Relaxed crystal structures

BaPt2Cd2 (I4/mmm), relaxed in r2SCAN:
{"group": "I4/mmm", "cell": {"a": 4.448, "c": 12.034}, "sites": [["Ba", "2a", 0, 0, 0], ["Cd", "4d", 0, 0.5, 0.25], ["Pt", "4e", 0, 0, 0.3914]]}

CaPt2Al2 (P4/nmm), relaxed in r2SCAN:
{"group": "P4/nmm", "origin": 2, "cell": {"a": 4.157, "c": 10.69}, "sites": [["Ca", "2c", 0.25, 0.25, 0.7497], ["Pt", "2a", 0.75, 0.25, 0], ["Al", "2c", 0.25, 0.25, 0.1306], ["Al", "2b", 0.75, 0.25, 0.5], ["Pt", "2c", 0.25, 0.25, 0.3647]]}

SrPt2Al2 (I4/mmm), relaxed in r2SCAN:
{"group": "I4/mmm", "cell": {"a": 4.184, "c": 11.327}, "sites": [["Sr", "2a", 0, 0, 0], ["Al", "4d", 0, 0.5, 0.25], ["Pt", "4e", 0, 0, 0.3742]]}

CaPt2Ga2 (I4/mmm), relaxed in PBEsol:
{"group": "I4/mmm", "cell": {"a": 4.099, "c": 11.138}, "sites": [["Ca", "2a", 0, 0, 0], ["Ga", "4d", 0, 0.5, 0.25], ["Pt", "4e", 0, 0, 0.3813]]}

BaPt2Al2 (I4/mmm), relaxed in PBEsol:
{"group": "I4/mmm", "cell": {"a": 4.248, "c": 11.456}, "sites": [["Ba", "2a", 0, 0, 0], ["Al", "4d", 0, 0.5, 0.25], ["Pt", "4e", 0, 0, 0.37]]}

YPt2Al2 (I4/mmm), relaxed in PBEsol:
{"group": "I4/mmm", "cell": {"a": 3.991, "c": 11.418}, "sites": [["Y", "2a", 0, 0, 0], ["Al", "4d", 0, 0.5, 0.25], ["Pt", "4e", 0, 0, 0.383]]}

Ca2Pt2Si (C2/c), relaxed in PBEsol:
{"group": "C2/c", "cell": {"a": 9.484, "b": 5.657, "c": 7.692, "beta": 101.17}, "sites": [["Ca", "8f", 0.1525, 0.1254, 0.1523], ["Pt", "8f", 0.1252, 0.367, 0.5032], ["Si", "4e", 0, 0.5996, 0.25]]}

MgPt2Al2 (P-3m1), relaxed in PBEsol:
{"group": "P-3m1", "cell": {"a": 4.314, "c": 5.136}, "sites": [["Mg", "1a", 0, 0, 0], ["Pt", "2d", "1/3", "2/3", 0.1733], ["Al", "2d", "1/3", "2/3", 0.6546]]}

SrPt2Ga2 (I4/mmm), relaxed in r2SCAN:
{"group": "I4/mmm", "cell": {"a": 4.302, "c": 10.845}, "sites": [["Sr", "2a", 0, 0, 0], ["Ga", "4d", 0, 0.5, 0.25], ["Pt", "4e", 0, 0, 0.3739]]}
